Relaxed structures from a DFT study of an O vacancy near the interface of amorphous HfO2 on monolayer WS2

They can include metastable forms and reference structures, such as a clean host or a free molecule. Learned potentials proposed many of the starting structures, and made any amorphous part.

A reaction's end (H10Hf46O95S32W16, charge +2), relaxed in r2SCAN+rVV10:
199
Lattice="12.6808 0 0 0 10.9819 0 0 0 19.6542" pbc="T T T"
S 1.427 1.424 1.54
S 4.575 1.429 1.545
S 7.743 1.422 1.501
S 10.946 1.425 1.53
S 9.355 4.146 1.508
S 6.158 4.165 1.518
S 12.534 4.153 1.521
S 1.434 6.908 1.517
S 7.743 6.909 1.491
S 10.941 6.895 1.477
S 3.017 9.672 1.526
S 6.162 9.671 1.535
S 9.352 9.679 1.498
S 12.543 9.67 1.487
S 3.002 4.166 1.562
S 4.565 6.93 1.554
W 9.339 5.995 3.043
W 10.951 8.735 3.029
W 2.999 0.505 3.11
W 6.175 0.51 3.094
W 9.335 0.514 3.065
W 12.522 0.493 3.091
W 1.42 3.249 3.118
W 4.594 3.259 3.11
W 7.757 3.254 3.065
W 10.938 3.258 3.09
W 3.003 6.001 3.113
W 6.174 6.002 3.079
W 12.522 5.994 3.069
W 1.427 8.74 3.072
W 7.756 8.739 3.058
W 4.59 8.753 3.106
S 7.761 1.433 4.642
S 10.906 1.413 4.644
S 6.195 4.18 4.646
S 9.338 4.181 4.631
S 7.771 6.916 4.622
S 10.912 6.911 4.591
S 9.361 9.631 4.578
S 12.517 9.626 4.615
S 1.402 1.407 4.668
S 4.594 1.422 4.669
S 3.015 4.172 4.686
S 12.509 4.186 4.658
S 1.41 6.917 4.654
S 4.604 6.917 4.663
S 2.995 9.648 4.663
S 6.195 9.656 4.66
H 8.963 10.118 6.682
H 11.229 7.361 6.948
H 5.02 1.236 7.097
H 9.008 3.445 7.172
H 2.359 1.969 7.337
H 6.273 5.451 7.349
O 11.866 10.637 7.295
O 12.076 2.543 7.415
O 12.081 7.465 7.392
O 9.106 10.782 7.368
Hf 10.702 1.18 7.534
O 1.585 4.669 7.648
O 6.672 6.31 7.552
O 3.604 6.59 7.62
O 5.329 3.832 7.793
O 8.92 2.86 7.946
O 4.223 9.804 7.895
O 1.83 9.729 7.984
O 5.076 1.137 8.066
Hf 3.602 4.716 8.284
Hf 2.896 0.397 8.426
O 11.023 4.947 8.375
Hf 12.546 9.233 8.44
Hf 0.951 2.902 8.54
O 7.523 8.944 8.492
Hf 0.085 5.821 8.58
Hf 6.709 2.714 8.711
Hf 3.219 8.161 8.664
Hf 5.946 10.118 8.857
O 1.271 7.481 9.072
O 7.364 0.68 9.199
O 1.033 1.052 9.287
Hf 7.181 6.983 9.285
O 10.41 0.728 9.436
O 9.114 6.434 9.422
O 10.656 8.856 9.425
Hf 9.051 10.058 9.41
O 2.937 3.129 9.537
Hf 9.603 4.412 9.648
O 7.442 4.477 9.57
O 5.264 8.053 9.573
O 0.571 4.257 9.986
O 3.668 5.512 10.154
O 3.14 0.136 10.338
O 12.142 6.54 10.442
O 0.414 9.669 10.369
O 5.896 2.564 10.492
O 11.091 3.196 10.624
O 3.027 8.245 10.787
O 5.716 10.557 10.76
O 8.485 2.649 10.93
O 8.4 8.532 10.861
Hf 10.169 7.357 10.979
O 6.47 6.22 11.128
Hf 1.092 0.479 11.248
Hf 0.845 7.9 11.21
Hf 10.244 1.567 11.327
Hf 4.577 6.926 11.347
O 8.79 10.942 11.294
Hf 7.015 1.063 11.431
O 10.21 5.345 11.419
Hf 2.885 3.966 11.461
Hf 6.795 4.167 11.605
Hf 12.144 4.693 11.731
Hf 4.01 10.148 11.915
O 1.489 5.437 11.981
O 1.747 2.277 12.08
O 11.607 8.252 12.146
O 11.981 0.736 12.192
O 4.83 4.276 12.275
O 5.224 8.58 12.49
O 2.035 10.228 12.505
Hf 8.207 9.286 12.782
O 4.533 0.642 13.024
O 6.821 2.444 13.027
O 8.167 4.67 13.046
O 9.244 7.389 13.007
O 1.47 7.876 13.064
O 3.722 6.559 13.175
O 7.086 10.876 13.182
O 9.754 1.702 13.293
O 12.271 3.546 13.394
O 9.908 9.83 13.522
O 12.145 6.117 13.633
O 2.757 4.005 13.674
Hf 1.769 6.065 14.024
Hf 11.018 7.936 14.093
Hf 11.125 0.363 14.167
Hf 1.305 2.579 14.175
O 5.99 5.944 14.197
Hf 8.501 3.019 14.317
Hf 8.026 6.284 14.418
Hf 5.015 7.752 14.368
O 7.158 8.311 14.414
Hf 1.568 9.438 14.422
Hf 5.868 0.881 14.482
Hf 4.61 4.462 14.483
O 12.209 9.592 14.561
O 1.689 0.537 14.68
O 3.538 9.105 14.831
O 4.753 2.49 15.148
O 9.965 6.157 15.147
Hf 11.532 4.769 15.201
O 0.913 4.553 15.336
O 12.412 1.752 15.37
O 1.344 7.523 15.402
O 7.485 1.779 15.546
O 10.153 3.26 15.481
O 7.771 4.525 15.526
O 3.398 5.8 15.5
O 5.678 10.282 15.677
O 10.14 0.539 15.833
O 9.899 8.703 15.889
O 2.237 2.591 16.127
O 11.955 6.563 16.397
O 5.212 7.784 16.386
O 7.824 6.922 16.49
O 5.259 4.496 16.613
Hf 7.057 8.883 16.632
Hf 1.252 0.717 16.741
O 1.613 9.664 16.654
Hf 3.868 9.505 16.867
Hf 11.192 2.084 17.071
Hf 4.207 2.454 17.124
Hf 10.137 7.104 17.128
O 11.797 4.091 17.18
O 8.05 10.522 17.167
O 3.315 0.524 17.316
Hf 1.2 3.981 17.318
Hf 0.794 7.724 17.275
O 12.039 0.114 17.422
Hf 7.175 5.064 17.356
Hf 10.225 10.175 17.385
Hf 7.721 1.549 17.527
Hf 3.775 5.983 17.476
O 3.035 7.909 17.82
O 5.777 1.563 17.936
O 1.591 5.921 17.87
O 0.515 2.209 18.033
O 11.565 8.448 17.961
O 3.22 3.994 18.074
O 9.719 1.257 18.222
O 7.815 3.43 18.155
O 9.138 5.658 18.25
O 5.618 9.434 18.163
O 8.902 8.504 18.264
O 5.644 6.076 18.534
H 5.805 10.301 18.555
H 9.515 4.877 18.673
H 5.803 6.857 19.079
H 8.777 8.314 19.2

A reaction's end (H10Hf46O95S32W16, charge +2), relaxed in r2SCAN+rVV10:
199
Lattice="12.6808 0 0 0 10.9819 0 0 0 19.6542" pbc="T T T"
S 1.427 1.407 1.536
S 4.576 1.411 1.533
S 7.742 1.404 1.496
S 10.948 1.408 1.526
S 6.158 4.145 1.513
S 9.357 4.129 1.504
S 12.535 4.136 1.518
S 1.434 6.892 1.513
S 4.566 6.913 1.548
S 7.745 6.891 1.486
S 10.941 6.878 1.474
S 3.018 9.655 1.52
S 6.162 9.653 1.528
S 9.353 9.661 1.494
S 12.544 9.654 1.484
S 3.002 4.147 1.557
W 9.34 5.978 3.041
W 10.952 8.718 3.025
W 3.004 0.49 3.102
W 6.171 0.494 3.088
W 9.334 0.496 3.058
W 12.524 0.476 3.088
W 1.421 3.232 3.114
W 4.594 3.236 3.104
W 7.757 3.236 3.06
W 10.939 3.241 3.086
W 3.004 5.983 3.106
W 6.175 5.982 3.072
W 12.523 5.977 3.064
W 1.429 8.723 3.068
W 4.592 8.736 3.099
W 7.755 8.721 3.052
S 7.759 1.414 4.636
S 10.905 1.393 4.637
S 6.194 4.16 4.641
S 9.338 4.163 4.626
S 1.413 6.9 4.648
S 7.769 6.899 4.617
S 10.915 6.895 4.589
S 9.36 9.614 4.571
S 12.519 9.609 4.612
S 1.408 1.388 4.663
S 4.593 1.404 4.667
S 3.019 4.155 4.681
S 12.51 4.169 4.653
S 4.607 6.899 4.652
S 2.999 9.633 4.657
S 6.194 9.639 4.653
H 8.935 10.072 6.679
H 11.323 7.338 6.902
H 9.007 3.403 7.139
O 11.875 10.63 7.304
H 2.343 2.034 7.368
O 12.047 2.521 7.378
H 6.317 5.417 7.388
O 12.147 7.44 7.4
O 9.109 10.739 7.353
Hf 10.663 1.147 7.517
O 3.597 6.672 7.545
O 6.627 6.315 7.583
O 1.618 4.638 7.697
O 5.269 3.852 7.784
O 8.933 2.818 7.915
O 4.25 9.774 7.857
O 1.862 9.729 7.998
Hf 3.611 4.851 8.208
O 5.024 1.118 8.303
Hf 3.015 0.418 8.369
O 11.114 4.887 8.447
Hf 12.588 9.24 8.445
Hf 0.883 2.855 8.491
O 7.5 8.982 8.493
Hf 6.593 2.609 8.649
Hf 0.127 5.831 8.604
Hf 3.238 8.193 8.701
Hf 5.927 10.225 8.859
O 1.291 7.485 9.111
O 7.429 0.695 9.209
O 1.091 1.078 9.291
Hf 7.168 7.054 9.277
O 10.418 0.711 9.424
O 9.09 6.375 9.413
O 10.664 8.819 9.414
Hf 9.057 10.035 9.407
O 7.427 4.373 9.547
O 3.147 3.048 9.609
Hf 9.572 4.358 9.644
O 5.234 8.043 9.6
H 3.981 2.54 9.69
O 0.781 4.177 10.079
O 3.575 5.559 10.101
O 3.156 0.097 10.308
O 12.157 6.493 10.45
O 0.422 9.674 10.381
O 5.88 2.542 10.502
O 11.157 3.164 10.583
O 3.027 8.242 10.844
O 8.406 8.51 10.842
O 5.769 10.558 10.793
O 8.543 2.657 10.975
Hf 10.162 7.32 10.96
O 6.481 6.221 11.087
Hf 1.125 0.475 11.245
Hf 0.844 7.889 11.236
Hf 10.279 1.551 11.32
O 8.821 10.924 11.293
Hf 7.06 1.076 11.438
O 10.209 5.299 11.41
Hf 4.575 6.875 11.372
Hf 2.765 4.056 11.512
Hf 6.776 4.174 11.56
Hf 12.142 4.668 11.713
Hf 4.029 10.118 11.884
O 1.45 5.548 12.01
O 1.767 2.292 12.094
O 11.592 8.231 12.125
O 12.011 0.74 12.2
O 4.785 4.406 12.202
O 5.252 8.556 12.475
O 2.06 10.252 12.519
Hf 8.208 9.29 12.768
O 4.521 0.595 13.04
O 6.791 2.467 13.009
O 8.134 4.69 13.026
O 9.239 7.387 12.99
O 1.44 7.917 13.097
O 3.703 6.598 13.229
O 7.118 10.902 13.191
O 9.764 1.704 13.285
O 12.278 3.563 13.388
O 9.907 9.83 13.517
O 2.733 4.05 13.652
O 12.136 6.139 13.668
Hf 1.741 6.11 14.067
Hf 11.008 7.951 14.083
Hf 11.123 0.37 14.17
Hf 1.3 2.588 14.188
O 5.98 5.979 14.202
Hf 8.495 3.034 14.287
Hf 8.024 6.293 14.409
Hf 5.029 7.803 14.374
O 7.175 8.329 14.415
Hf 1.567 9.471 14.437
Hf 5.854 0.89 14.469
Hf 4.596 4.513 14.481
O 12.206 9.603 14.555
O 1.691 0.558 14.693
O 3.525 9.107 14.854
O 4.743 2.524 15.116
Hf 11.52 4.788 15.219
O 9.963 6.187 15.151
O 0.9 4.563 15.344
O 12.407 1.767 15.367
O 1.323 7.553 15.436
O 7.485 1.799 15.521
O 10.145 3.276 15.466
O 7.774 4.538 15.51
O 3.358 5.781 15.533
O 5.678 10.272 15.652
O 10.137 0.554 15.833
O 9.908 8.721 15.892
O 2.236 2.614 16.123
O 5.21 7.792 16.4
O 11.95 6.553 16.451
O 7.823 6.934 16.488
O 5.258 4.516 16.596
Hf 7.058 8.896 16.636
O 1.609 9.685 16.678
Hf 1.255 0.735 16.755
Hf 3.864 9.516 16.881
Hf 11.189 2.095 17.069
Hf 4.21 2.479 17.102
Hf 10.13 7.123 17.135
O 11.791 4.091 17.188
O 8.049 10.539 17.155
O 3.32 0.546 17.308
Hf 1.198 4 17.326
Hf 7.178 5.076 17.344
Hf 0.784 7.739 17.309
O 12.036 0.134 17.423
Hf 10.222 10.191 17.388
Hf 7.726 1.567 17.499
Hf 3.774 5.997 17.493
O 3.031 7.922 17.836
O 5.78 1.577 17.899
O 1.589 5.933 17.897
O 0.522 2.224 18.038
O 11.554 8.474 17.974
O 7.817 3.442 18.142
O 3.225 4.005 18.075
O 9.716 1.272 18.218
O 9.133 5.67 18.248
O 5.618 9.474 18.157
O 8.884 8.521 18.261
O 5.652 6.066 18.536
H 5.802 10.35 18.532
H 9.511 4.892 18.676
H 5.819 6.817 19.119
H 8.757 8.346 19.2

A reaction's end (H10Hf46O95S32W16, charge +2), relaxed in r2SCAN+rVV10:
199
Lattice="12.6808 0 0 0 10.9819 0 0 0 19.6542" pbc="T T T"
S 4.511 1.579 1.45
S 7.681 1.57 1.426
S 6.099 4.305 1.449
S 12.452 4.296 1.443
S 1.359 7.049 1.427
S 7.675 7.045 1.424
S 10.861 7.031 1.403
S 2.951 9.818 1.43
S 9.281 9.826 1.414
S 12.466 9.819 1.393
S 1.358 1.572 1.455
S 10.874 1.578 1.455
S 2.932 4.317 1.478
S 9.284 4.285 1.454
S 4.503 7.066 1.468
S 6.101 9.818 1.453
W 10.882 8.881 2.943
W 12.451 0.639 3.003
W 2.935 0.656 3.016
W 6.108 0.655 3.007
W 9.269 0.656 2.986
W 1.348 3.401 3.029
W 4.523 3.406 3.023
W 7.687 3.393 3.005
W 10.867 3.399 3.028
W 2.933 6.149 3.027
W 6.103 6.142 3.009
W 9.266 6.135 2.981
W 12.451 6.138 2.987
W 1.353 8.885 2.971
W 4.527 8.894 3.01
W 7.689 8.882 2.979
S 10.846 7.059 4.512
S 9.295 9.774 4.496
S 12.454 9.774 4.521
S 10.839 1.543 4.571
S 1.328 1.566 4.57
S 4.536 1.576 4.566
S 7.692 1.564 4.569
S 2.939 4.32 4.606
S 6.114 4.32 4.579
S 9.268 4.321 4.573
S 12.445 4.332 4.584
S 1.341 7.069 4.561
S 4.529 7.066 4.582
S 7.696 7.064 4.553
S 2.926 9.782 4.55
S 6.122 9.801 4.572
H 2.826 0.274 6.369
H 3.045 1.001 6.359
H 11.328 7.918 6.625
H 8.865 9.983 6.702
H 8.902 3.415 7.161
O 12.084 7.811 7.216
O 11.815 10.68 7.195
O 11.932 2.507 7.362
H 6.202 5.413 7.416
O 9.052 10.65 7.371
Hf 10.57 1.142 7.474
O 6.681 6.25 7.546
O 3.431 6.552 7.645
O 8.831 2.804 7.915
O 5.223 3.888 7.866
O 4.236 9.824 7.935
O 1.257 4.835 7.997
O 1.868 9.896 8.021
O 2.602 2.667 8.2
Hf 3.429 4.666 8.232
O 5.092 1.125 8.315
O 11.073 4.851 8.442
Hf 12.517 6.148 8.371
Hf 3.033 0.619 8.488
Hf 12.629 9.487 8.504
Hf 3.162 8.229 8.62
O 7.491 8.897 8.56
Hf 6.542 2.61 8.682
Hf 0.581 2.966 8.721
Hf 5.953 10.209 8.86
O 1.134 7.673 9.013
O 7.457 0.66 9.253
O 0.956 1.065 9.337
Hf 7.131 6.934 9.287
O 10.443 0.637 9.395
O 9.091 6.329 9.448
Hf 9.078 9.953 9.426
O 5.182 7.915 9.549
O 10.7 8.755 9.464
O 7.411 4.389 9.614
Hf 9.547 4.305 9.684
O 3.624 5.128 10.186
O 3.17 0.202 10.407
O 11.282 3.093 10.437
O 12.227 6.375 10.393
O 0.424 9.702 10.5
O 5.936 2.493 10.564
O 1.044 3.697 10.562
O 2.957 8.148 10.72
O 5.784 10.493 10.798
O 8.433 8.447 10.887
O 8.64 2.64 10.954
Hf 10.165 7.241 10.987
O 6.393 6.155 11.132
Hf 0.825 7.859 11.215
Hf 1.17 0.496 11.297
Hf 10.339 1.515 11.282
Hf 4.501 6.854 11.277
O 8.889 10.879 11.303
Hf 7.112 1.01 11.431
O 10.272 5.205 11.419
Hf 6.764 4.119 11.633
Hf 12.237 4.597 11.746
Hf 2.781 3.961 11.754
Hf 4.052 10.148 11.943
O 1.474 5.526 12.073
O 11.615 8.121 12.131
O 12.057 0.77 12.241
O 2.019 2.113 12.35
O 4.852 4.147 12.417
O 5.146 8.476 12.459
O 2.103 10.213 12.557
Hf 8.252 9.234 12.789
O 6.911 2.378 13.03
O 8.173 4.649 13.048
O 9.279 7.326 13.021
O 4.588 0.596 13.068
O 1.475 7.883 13.083
O 3.715 6.462 13.15
O 7.135 10.821 13.185
O 9.807 1.675 13.262
O 12.369 3.512 13.415
O 9.954 9.779 13.524
O 12.18 6.096 13.727
O 2.715 4.061 13.806
Hf 1.751 6.091 14.104
Hf 11.044 7.906 14.108
Hf 11.139 0.342 14.176
O 6.015 5.897 14.241
Hf 1.351 2.502 14.294
Hf 8.555 2.995 14.302
Hf 8.051 6.249 14.43
Hf 4.992 7.671 14.354
O 7.161 8.269 14.385
Hf 5.932 0.866 14.493
Hf 4.636 4.444 14.541
Hf 1.595 9.428 14.454
O 12.236 9.574 14.545
O 1.751 0.486 14.787
O 3.554 9.047 14.869
O 4.77 2.454 15.177
O 9.999 6.147 15.181
Hf 11.563 4.755 15.274
O 12.441 1.692 15.408
O 0.931 4.545 15.439
O 10.207 3.225 15.477
O 7.822 4.493 15.538
O 3.457 5.876 15.524
O 1.304 7.533 15.456
O 7.538 1.773 15.555
O 5.705 10.288 15.697
O 10.165 0.51 15.848
O 9.941 8.68 15.901
O 2.255 2.556 16.207
O 5.252 7.78 16.376
O 11.977 6.492 16.519
O 7.847 6.902 16.49
O 5.282 4.468 16.64
Hf 7.075 8.862 16.605
O 1.637 9.625 16.728
Hf 1.28 0.664 16.828
Hf 3.904 9.47 16.889
Hf 11.216 2.045 17.099
Hf 4.236 2.41 17.16
O 11.802 4.038 17.247
Hf 10.154 7.087 17.156
O 8.072 10.499 17.166
Hf 0.809 7.701 17.348
O 3.346 0.489 17.379
Hf 1.212 3.957 17.398
Hf 7.203 5.043 17.357
Hf 10.235 10.148 17.406
O 12.051 0.082 17.468
Hf 7.75 1.527 17.536
Hf 3.804 5.962 17.513
O 1.629 5.896 17.934
O 3.079 7.88 17.855
O 5.813 1.532 17.96
O 11.582 8.44 17.993
O 0.528 2.171 18.091
O 3.257 3.967 18.1
O 9.733 1.228 18.239
O 7.836 3.411 18.164
O 5.664 9.385 18.167
O 9.151 5.636 18.258
O 8.916 8.483 18.27
O 5.684 6.094 18.53
H 5.861 10.245 18.568
H 9.533 4.85 18.667
H 5.851 6.92 19.001
H 8.759 8.285 19.2

A reaction's end (H10Hf46O95S32W16, charge +2), relaxed in r2SCAN+rVV10:
199
Lattice="12.6808 0 0 0 10.9819 0 0 0 19.6542" pbc="T T T"
S 1.34 1.402 1.549
S 4.492 1.404 1.539
S 7.667 1.4 1.511
S 6.08 4.139 1.515
S 9.278 4.125 1.518
S 12.448 4.135 1.531
S 1.347 6.895 1.525
S 4.482 6.908 1.545
S 7.666 6.889 1.49
S 10.86 6.881 1.489
S 2.926 9.651 1.533
S 6.077 9.653 1.536
S 9.271 9.663 1.513
S 12.456 9.654 1.51
S 10.866 1.406 1.551
S 2.916 4.144 1.558
W 9.256 5.977 3.05
W 10.866 8.716 3.048
W 2.92 0.487 3.113
W 6.088 0.492 3.097
W 9.254 0.496 3.082
W 12.441 0.477 3.111
W 1.338 3.23 3.122
W 4.511 3.233 3.103
W 7.675 3.233 3.071
W 10.858 3.24 3.105
W 2.922 5.98 3.108
W 6.091 5.979 3.072
W 12.44 5.976 3.078
W 1.343 8.722 3.09
W 4.506 8.731 3.104
W 7.668 8.717 3.059
S 6.107 4.159 4.643
S 9.252 4.165 4.639
S 7.682 6.895 4.621
S 10.827 6.888 4.603
S 9.263 9.607 4.585
S 12.429 9.612 4.644
S 1.33 1.391 4.676
S 4.51 1.404 4.673
S 7.671 1.413 4.652
S 10.827 1.395 4.667
S 2.94 4.152 4.68
S 12.432 4.17 4.666
S 1.335 6.894 4.659
S 4.524 6.893 4.655
S 2.92 9.63 4.669
S 6.108 9.635 4.659
H 9.024 10.097 6.668
H 11.21 7.372 6.922
H 9.015 3.462 7.159
H 2.375 1.974 7.267
O 12.076 7.482 7.338
O 12.094 2.603 7.438
H 6.314 5.446 7.396
O 9.3 10.713 7.358
Hf 10.659 1.299 7.566
O 1.599 4.755 7.602
O 6.679 6.327 7.575
O 3.626 6.66 7.624
O 12.084 10.875 7.566
O 5.306 3.884 7.788
O 4.29 9.835 7.845
O 8.961 2.839 7.907
O 1.903 9.815 8.021
O 5.124 1.126 8.259
Hf 3.627 4.801 8.27
Hf 3.147 0.525 8.386
O 10.999 4.989 8.371
Hf 12.622 9.205 8.419
Hf 1.028 3.01 8.464
O 7.571 8.993 8.483
H 0.34 0.612 8.56
Hf 0.058 5.859 8.562
Hf 3.24 8.253 8.65
Hf 6.593 2.621 8.671
Hf 5.99 10.214 8.845
O 1.276 7.519 9.037
O 7.484 0.69 9.207
O 0.982 1.078 9.216
Hf 7.195 7.058 9.277
O 9.103 6.436 9.449
O 10.715 8.861 9.412
Hf 9.105 10.071 9.418
O 10.399 0.796 9.453
O 2.935 3.104 9.485
O 7.463 4.404 9.56
O 5.28 8.105 9.577
Hf 9.59 4.414 9.658
O 0.572 4.287 9.928
O 3.692 5.495 10.165
O 3.118 0.2 10.331
O 0.432 9.702 10.343
O 12.174 6.557 10.438
O 5.929 2.546 10.521
O 11.121 3.21 10.624
O 3.032 8.274 10.763
O 5.757 10.599 10.766
O 8.438 8.551 10.858
O 8.54 2.669 11.019
Hf 10.196 7.362 10.977
O 6.476 6.227 11.094
Hf 0.859 7.932 11.204
Hf 1.129 0.47 11.268
Hf 4.595 6.962 11.317
O 8.856 10.943 11.323
Hf 7.09 1.079 11.446
Hf 10.286 1.59 11.361
O 10.24 5.355 11.415
Hf 2.938 3.954 11.466
Hf 6.826 4.169 11.578
Hf 12.173 4.695 11.716
Hf 4.05 10.184 11.88
O 1.522 5.402 11.968
O 1.766 2.281 12.052
O 11.637 8.268 12.146
O 12.025 0.734 12.213
O 4.862 4.249 12.278
O 5.227 8.598 12.479
O 2.052 10.219 12.49
Hf 8.249 9.294 12.785
O 6.84 2.436 13.046
O 8.184 4.675 13.041
O 9.274 7.392 13.001
O 1.497 7.869 13.048
O 4.514 0.626 13.065
O 3.749 6.558 13.147
O 7.103 10.87 13.179
O 9.792 1.691 13.329
O 12.29 3.54 13.379
O 9.944 9.822 13.543
O 12.17 6.111 13.609
O 2.79 3.988 13.662
Hf 1.803 6.058 14.007
Hf 11.047 7.926 14.1
Hf 11.162 0.352 14.186
Hf 1.322 2.578 14.168
O 6.012 5.945 14.189
Hf 8.521 3.02 14.317
Hf 8.046 6.282 14.409
Hf 5.037 7.751 14.352
O 7.18 8.31 14.4
Hf 1.6 9.428 14.419
Hf 5.893 0.88 14.482
Hf 4.647 4.452 14.475
O 12.242 9.573 14.576
O 1.694 0.532 14.665
O 3.565 9.105 14.834
O 9.984 6.151 15.137
O 4.782 2.488 15.155
Hf 11.555 4.767 15.185
O 0.938 4.549 15.317
O 12.434 1.76 15.374
O 1.391 7.515 15.387
O 10.174 3.265 15.487
O 7.788 4.525 15.522
O 3.428 5.793 15.48
O 7.513 1.776 15.553
O 5.711 10.282 15.682
O 10.167 0.535 15.844
O 9.914 8.701 15.894
O 2.258 2.586 16.115
O 11.977 6.59 16.345
O 5.238 7.781 16.371
O 7.85 6.921 16.485
O 5.283 4.499 16.61
Hf 7.085 8.882 16.624
O 1.638 9.662 16.643
Hf 1.272 0.716 16.735
Hf 3.898 9.503 16.863
Hf 11.213 2.093 17.073
Hf 4.23 2.451 17.124
Hf 10.162 7.099 17.123
O 11.824 4.108 17.17
O 8.076 10.518 17.181
O 3.335 0.523 17.309
Hf 1.225 3.982 17.304
Hf 0.82 7.725 17.257
O 12.066 0.115 17.425
Hf 7.197 5.066 17.354
Hf 10.25 10.173 17.392
Hf 7.742 1.548 17.533
Hf 3.802 5.984 17.461
O 3.061 7.907 17.808
O 5.796 1.564 17.939
O 1.61 5.923 17.85
O 0.535 2.216 18.025
O 11.596 8.436 17.957
O 3.241 3.997 18.063
O 9.744 1.263 18.225
O 7.832 3.431 18.153
O 9.161 5.656 18.247
O 5.649 9.413 18.159
O 8.938 8.496 18.267
O 5.663 6.082 18.529
H 5.841 10.269 18.573
H 9.533 4.875 18.674
H 5.82 6.868 19.068
H 8.814 8.306 19.203
